Computed properties of SrB2PbSe6 (R-3)

SrB2PbSe6 was derived from SrB2PbO6 (R-3; itself a constructed crystal) by replacing O by Se.

Method
We optimised the atoms and lattice with plane-wave r2SCAN in VASP, keeping the symmetry. We then ran the hybrid HSE06 (VASP) on the result. For comparison we relaxed it with PBEsol (VASP).

Computing times, on virtual CPUs of a shared Intel Xeon server
Method | k-points | One run
r2SCAN (VASP) | 6×6×6 | not given
r2SCAN (GPAW) | 6×6×6 | 12 min on 8 CPUs
PBEsol (VASP) | 6×6×6 | not given
LAK (VASP) | 6×6×6 | not given
HSE06 (VASP) | 3×3×3 | not given
One run is the wall time to compute the 10-atom cell from scratch, at fixed geometry with those k-points, plus any analysis of its bands, orbitals and charges, which differs between methods.

A machine-learned potential finds that this structure, once disturbed, distorts and gains at least 12 meV per atom. Spin-orbit coupling is left out of the properties listed below, though the crystal holds Pb. The density of states is a broadened average over interpolated bands, and can be 20% or more from the value at the Fermi level itself.

Structure
The crystal is trigonal (R-3). Its primitive cell in POSCAR format:
SrB2PbSe6
1.0
-3.2911 5.7004 0
3.2911 5.7004 0
0 -3.8003 -7.4885
B Se Sr Pb
2 6 1 1
Direct
0.7613 0.7613 0.2839
0.2387 0.2387 0.7161
0.0518 0.4642 0.2749
0.9482 0.5358 0.7251
0.4642 0.759 0.2749
0.5358 0.241 0.7251
0.759 0.0518 0.2749
0.241 0.9482 0.7251
0 0 0
0.5 0.5 0.5

Properties
Property | r2SCAN | HSE06 | PBEsol
Band gap (eV) | 0.10 | 0.44 | 0.00
Formation energy (eV/atom) | −0.533 | n/a | −0.368
Volume per atom (Å³) | 28.10 | n/a | 27.50
Density of states at E_F (states/eV per atom) | n/a | n/a | 0.23

The r2SCAN gap is so narrow that the bands may be crossed or inverted. Local-orbital BLYP in the program SIESTA disagrees on the density of states at E_F, giving 0.63 states/eV per atom. BEEF-vdW in the program VASP disagrees on the density of states at E_F, giving 0.45 states/eV per atom.

Stability
At 0 K, the machine-learned potential MACE-MPA-0 finds a vibration that is very soft or unstable.